Relaxed surfaces of VCrB8 (Pmmm)

Miller indices refer to the conventional cell with roughly a = 4.7 Å, b = 5.5 Å, c = 2.9 Å. A slab's termination, or an adsorbate's site, needn't be the most stable one. Unless it was free, the lattice is the bulk crystal's, which may come from another functional.

A (101) slab (40 B, 5 Cr and 5 V atoms), relaxed in r2SCAN with the first 18 atoms held:
50
Lattice="5.5105 0 0 0 5.5924 0 0 0 25.3929" pbc="T T F"
B 1.885 2.132 10.721
B 3.625 2.132 10.721
B 0.883 4.944 10.711
B 4.628 4.944 10.711
B 0.883 2.427 12.217
B 4.628 2.427 12.217
B 1.885 5.239 12.208
B 3.625 5.239 12.208
Cr 2.755 1.627 12.696
V 0 4.423 12.696
B 0.883 0.826 13.175
B 4.628 0.826 13.175
B 1.885 3.606 13.185
B 3.625 3.606 13.185
B 1.885 1.121 14.672
B 3.625 1.121 14.672
B 0.883 3.901 14.681
B 4.628 3.901 14.681
B 1.947 2.356 7.45
B 3.563 2.356 7.45
B 0.826 5.125 7.48
B 4.685 5.125 7.48
V 0 1.483 7.77
Cr 2.755 4.276 7.899
B 1.896 0.683 8.174
B 3.614 0.683 8.174
B 0.869 3.489 8.155
B 4.642 3.489 8.155
B 0.887 0.963 9.759
B 4.623 0.963 9.759
B 1.886 3.776 9.765
B 3.624 3.776 9.765
V 0 2.938 10.245
Cr 2.755 0.153 10.257
V 0 0.315 15.147
Cr 2.755 3.1 15.136
B 0.887 2.29 15.634
B 4.623 2.29 15.634
B 1.886 5.069 15.628
B 3.624 5.069 15.628
B 1.896 2.57 17.219
B 3.614 2.57 17.219
B 0.869 5.356 17.238
B 4.642 5.356 17.238
Cr 2.755 4.57 17.494
V 0 1.77 17.623
B 1.947 0.897 17.943
B 3.563 0.897 17.943
B 0.826 3.721 17.913
B 4.685 3.721 17.913

A (110) slab (48 B, 6 Cr and 6 V atoms), relaxed in r2SCAN with the first 28 atoms held:
60
Lattice="5.7427 0 0 0 7.3072 0 0 0 25.4393" pbc="T T F"
B 0 2.945 10.899
B 2.871 2.945 10.899
B 1.436 6.601 10.921
B 4.307 6.601 10.921
B 1.436 1.85 11.169
B 4.307 1.85 11.169
B 0 5.506 11.191
B 2.871 5.506 11.191
B 1.436 0.519 12.328
B 4.307 0.519 12.328
B 0 4.194 12.334
B 2.871 4.194 12.334
V 0 2.148 12.855
V 2.871 2.148 12.855
Cr 1.436 5.801 12.855
Cr 4.307 5.801 12.855
B 0 0.101 13.375
B 2.871 0.101 13.375
B 1.436 3.777 13.381
B 4.307 3.777 13.381
B 1.436 2.445 14.54
B 4.307 2.445 14.54
B 0 6.096 14.518
B 2.871 6.096 14.518
B 0 1.351 14.81
B 2.871 1.351 14.81
B 1.436 5.002 14.788
B 4.307 5.002 14.788
B 1.235 3.756 7.294
B 0.095 5.016 7.395
B 4.527 5.996 7.522
B 0.085 2.658 7.782
B 2.765 4.015 8.001
B 4.322 0.327 8.077
B 4.283 4.658 8.633
B 0.013 1.149 8.746
B 1.321 4.781 8.718
B 2.914 1.072 8.874
Cr 4.247 2.621 9.157
Cr 1.439 2.669 9.248
V 2.911 6.291 9.178
V 0.001 6.341 9.258
B 1.455 0.594 9.636
B 2.895 4.255 9.81
B 5.736 4.255 9.807
B 4.345 0.618 9.855
B 2.864 0.022 15.758
B 4.311 3.676 15.764
B 0 0.09 16.129
B 1.435 3.687 16.111
Cr 1.504 1.604 16.419
Cr 4.248 1.666 16.46
V 2.918 5.316 16.545
V 5.686 5.264 16.493
B 2.856 3.204 16.929
B 5.728 3.182 16.883
B 1.445 6.906 16.918
B 4.301 6.948 16.93
B 2.866 0.216 17.488
B 4.3 3.737 17.5

A (201) slab (48 B, 6 Cr and 6 V atoms), relaxed in r2SCAN with the first 23 atoms held:
60
Lattice="5.5105 0 0 0 7.4839 0 0 0 25.4025" pbc="T T F"
B 0.883 6.449 10.758
B 4.628 6.449 10.758
V 0 4.407 10.962
B 0.883 2.364 11.167
B 4.628 2.364 11.167
B 1.885 3.796 11.693
B 3.625 3.796 11.693
Cr 2.755 1.766 11.883
B 1.885 7.22 12.074
B 3.625 7.22 12.074
B 0.883 1.168 12.599
B 4.628 1.168 12.599
V 0 6.61 12.804
B 0.883 4.568 13.008
B 4.628 4.568 13.008
B 1.885 6 13.534
B 3.625 6 13.534
Cr 2.755 3.97 13.724
B 1.885 1.939 13.915
B 3.625 1.939 13.915
B 0.883 3.371 14.44
B 4.628 3.371 14.44
V 0 1.329 14.645
V 0 7.419 7.295
B 0.831 5.552 7.673
B 4.679 5.552 7.673
B 1.893 6.849 8.019
B 3.618 6.849 8.019
Cr 2.755 4.878 8.27
B 1.935 2.861 8.492
B 3.575 2.861 8.492
B 0.873 4.189 8.805
B 4.637 4.189 8.805
V 0 2.221 9.149
B 0.897 0.203 9.275
B 4.613 0.203 9.275
B 1.872 1.576 9.838
B 3.638 1.576 9.838
Cr 2.755 7.055 10.071
B 1.887 5.026 10.234
B 3.624 5.026 10.234
B 0.881 6.775 14.865
B 4.629 6.775 14.865
B 1.885 0.719 15.358
B 3.626 0.719 15.358
Cr 2.755 6.145 15.603
B 1.861 4.153 15.781
B 3.65 4.153 15.781
B 0.87 5.594 16.369
B 4.64 5.594 16.369
V 0 3.508 16.465
B 0.861 1.516 16.775
B 4.65 1.516 16.775
B 1.95 2.817 17.032
B 3.56 2.817 17.032
Cr 2.755 0.863 17.323
B 1.915 6.455 17.498
B 3.595 6.455 17.498
B 0.816 0.118 17.934
B 4.694 0.118 17.934

A (111) slab (80 B, 10 Cr and 10 V atoms), relaxed in r2SCAN with the first 34 atoms held:
100
Lattice="5.5924 0 0 -2.6439 12.0726 0 0 0 25.9607" pbc="T T F"
B 4.64 2.409 11.058
B 0.521 8.445 11.058
B 3.46 1.099 11.532
B -0.658 7.135 11.532
B 4.64 4.02 11.779
B 0.521 10.057 11.779
B 0.648 2.018 11.933
V 2.644 3.019 11.856
B 2.122 8.054 11.933
V -1.474 9.055 11.856
B 1.827 4.939 12.179
B -2.291 10.976 12.179
B 0.648 3.629 12.653
B 2.122 9.666 12.653
B 0.353 0.492 12.89
B 1.827 6.528 12.89
Cr -0.152 5.534 12.98
Cr 1.322 11.571 12.98
B 3.46 4.541 13.071
B -0.658 10.577 13.071
B 3.165 1.403 13.307
B -0.953 7.439 13.307
B 1.986 0.093 13.781
B 3.46 6.129 13.781
B 3.165 3.014 14.028
B -0.953 9.051 14.028
V 1.17 2.013 14.105
V 2.644 8.05 14.105
B 4.766 1.012 14.182
B 0.648 7.048 14.182
B 0.353 3.934 14.429
B 1.827 9.97 14.429
B 4.766 2.623 14.903
B 0.648 8.66 14.903
V 1.718 10.989 7.386
B -2.074 12.036 7.44
B -1.513 10.525 7.454
B 3.297 0.847 7.83
B -1.786 9.034 7.999
B -0.483 11.719 8.028
B -0.654 7.769 8.406
B 4.957 0.586 8.488
B 3.349 2.329 8.527
Cr 1.405 1.512 8.597
B 0.684 6.638 8.59
Cr 2.826 7.357 8.62
B -1.049 6.108 8.68
B 2.02 9.434 8.794
B 0.604 3.459 9.096
B 5.02 2.181 9.232
B 0.901 8.154 9.242
B 0.414 5.145 9.392
V -0.102 10.004 9.433
B 1.971 11.066 9.53
B 2.207 3.067 9.6
V 4.151 4.068 9.561
B 3.467 9.061 9.781
B -0.824 11.961 9.93
B 3.315 5.947 10.07
B 2.107 4.64 10.341
B -2.006 10.681 10.442
B 1.838 1.465 10.669
B 3.275 7.539 10.7
Cr 5.433 0.488 10.754
Cr 1.319 6.549 10.761
B 0.797 11.565 10.786
B -0.644 5.539 10.868
B 0.34 5.53 15.093
Cr 3.968 4.519 15.2
Cr -0.146 10.58 15.206
B 1.847 11.576 15.175
B 2.012 3.529 15.26
B 3.45 9.603 15.291
B 1.701 0.387 15.519
B 3.18 6.428 15.62
B 1.973 5.122 15.891
B -2.124 11.18 16.031
B 1.821 2.007 16.179
B 3.317 0.002 16.431
V 1.136 7.001 16.4
B 3.081 8.001 16.36
V -0.203 1.064 16.528
B -0.718 5.923 16.569
B 4.387 2.915 16.718
B 0.268 8.888 16.728
B -0.909 7.61 16.865
B 3.268 1.634 17.167
Cr 2.462 3.711 17.34
B 0.744 4.961 17.281
B 4.604 4.43 17.371
B 1.939 8.739 17.434
Cr -1.71 9.557 17.364
B 0.331 10.483 17.473
B 0.349 3.3 17.554
B -2.466 11.422 17.932
B 1.481 2.035 17.961
B 1.991 10.222 18.131
B 1.208 0.543 18.507
B -0.875 11.105 18.521
V 3.57 0.079 18.574
